Relaxed structures: GaS on BiOBr

In the stack, the two sheets are strained by up to about 3% to share a cell.

The stack (Bi28Br28Ga40O28S40), relaxed in r2SCAN+rVV10:
164
Lattice="14.1771 0 0 -5.3834 15.3083 0 0 0 27.6784" pbc="T T F"
Br 4.366 0.546 7.026
Br 13.094 1.641 7.026
Br 7.646 2.734 7.026
Br 2.199 3.827 7.026
Br 10.928 4.921 7.026
Br 5.481 6.013 7.026
Br 0.033 7.109 7.026
Br 8.762 8.2 7.025
Br 3.313 9.295 7.026
Br -2.133 10.388 7.026
Br 6.595 11.481 7.026
Br 1.148 12.575 7.026
Br -4.299 13.668 7.026
Br 4.428 14.763 7.025
Bi 7.09 0.001 8.61
Bi 1.64 1.093 8.612
Bi 10.37 2.187 8.612
Bi 4.924 3.281 8.61
Bi -0.526 4.373 8.612
Bi 8.205 5.468 8.612
Bi 2.756 6.562 8.611
Bi -2.692 7.653 8.611
Bi 6.039 8.748 8.612
Bi 0.589 9.842 8.611
Bi 9.319 10.934 8.611
Bi 3.873 12.028 8.611
Bi -1.576 13.122 8.612
Bi 7.153 14.215 8.611
O -0.001 -0.001 9.847
O 8.729 1.094 9.85
O 3.283 2.188 9.85
O 12.011 3.281 9.847
O 6.562 4.373 9.849
O 1.117 5.467 9.849
O 9.844 6.562 9.848
O 4.398 7.654 9.85
O -1.051 8.747 9.848
O 7.677 9.843 9.849
O 2.233 10.935 9.849
O -3.219 12.026 9.847
O 5.513 13.123 9.85
O 0.066 14.215 9.849
O 11.453 0.547 9.854
O 6.007 1.64 9.854
O 0.558 2.735 9.852
O 9.287 3.827 9.855
O 3.84 4.92 9.853
O -1.609 6.016 9.853
O 7.121 7.108 9.854
O 1.674 8.199 9.852
O 10.403 9.296 9.854
O 4.954 10.388 9.854
O -0.492 11.48 9.853
O 8.237 12.576 9.854
O 2.787 13.668 9.854
O -2.658 14.762 9.852
Bi 4.367 0.549 11.087
Bi 13.093 1.64 11.091
Bi 7.646 2.734 11.092
Bi 2.2 3.829 11.086
Bi 10.929 4.918 11.093
Bi 5.479 6.015 11.091
Bi 0.031 7.11 11.087
Bi 8.764 8.198 11.094
Bi 3.315 9.296 11.089
Bi -2.137 10.39 11.088
Bi 6.597 11.479 11.093
Bi 1.15 12.576 11.088
Bi -4.304 13.668 11.089
Bi 4.43 14.761 11.093
Br 1.628 1.091 12.639
Br 0.6 9.826 12.645
Br -1.578 13.111 12.636
Br 7.092 0.002 12.679
Br 10.378 2.191 12.675
Br 4.932 3.274 12.673
Br -0.542 4.377 12.651
Br 8.208 5.475 12.672
Br 2.769 6.547 12.66
Br 11.473 7.659 12.667
Br 6.039 8.758 12.672
Br 9.315 10.938 12.676
Br 3.871 12.036 12.676
Br 7.157 14.217 12.678
S 2.087 1.191 16.101
S 5.618 1.189 16.063
S 9.163 1.185 16.067
S 12.713 1.192 16.053
S 0.306 4.249 16.087
S 7.378 4.244 16.065
S 3.83 4.256 16.069
S 10.927 4.255 16.052
S -1.481 7.31 16.078
S 2.044 7.322 16.087
S 5.592 7.304 16.069
S 9.138 7.318 16.058
S -3.267 10.373 16.061
S 0.264 10.384 16.095
S 3.81 10.366 16.062
S 7.355 10.377 16.059
S -1.518 13.443 16.101
S 2.021 13.43 16.061
S 5.564 13.434 16.063
S 9.117 13.436 16.056
Ga 0.303 0.168 17.16
Ga 3.858 0.174 17.177
Ga 7.392 0.167 17.158
Ga 10.941 0.17 17.156
Ga 2.072 3.237 17.174
Ga 5.608 3.233 17.158
Ga 9.158 3.233 17.155
Ga 12.698 3.233 17.155
Ga 0.28 6.291 17.172
Ga 3.82 6.291 17.164
Ga 7.368 6.289 17.156
Ga 10.91 6.292 17.155
Ga -1.504 9.356 17.168
Ga 2.043 9.361 17.17
Ga 5.587 9.355 17.157
Ga 9.131 9.359 17.156
Ga -3.295 12.413 17.161
Ga 0.257 12.422 17.173
Ga 3.795 12.413 17.154
Ga 7.342 12.418 17.153
Ga 0.308 0.169 19.597
Ga 3.855 0.171 19.602
Ga 7.395 0.169 19.596
Ga 10.943 0.17 19.596
Ga 2.07 3.233 19.6
Ga 5.611 3.232 19.596
Ga 9.158 3.233 19.595
Ga 12.701 3.233 19.595
Ga 0.279 6.293 19.599
Ga 3.822 6.293 19.597
Ga 7.367 6.293 19.595
Ga 10.912 6.294 19.595
Ga -1.501 9.357 19.599
Ga 2.044 9.359 19.6
Ga 5.588 9.357 19.596
Ga 9.133 9.359 19.596
Ga -3.293 12.416 19.595
Ga 0.253 12.418 19.598
Ga 3.795 12.415 19.593
Ga 7.342 12.418 19.593
S 2.078 1.188 20.691
S 5.625 1.19 20.693
S 9.168 1.189 20.688
S 12.712 1.189 20.69
S 0.293 4.25 20.693
S 3.839 4.252 20.694
S 7.383 4.251 20.69
S 10.927 4.252 20.691
S -1.494 7.312 20.691
S 2.051 7.314 20.692
S 5.596 7.313 20.689
S 9.139 7.314 20.689
S -3.275 10.375 20.693
S 0.269 10.376 20.693
S 3.815 10.376 20.693
S 7.358 10.376 20.69
S -1.522 13.434 20.691
S 2.025 13.435 20.693
S 5.568 13.434 20.688
S 9.111 13.434 20.691
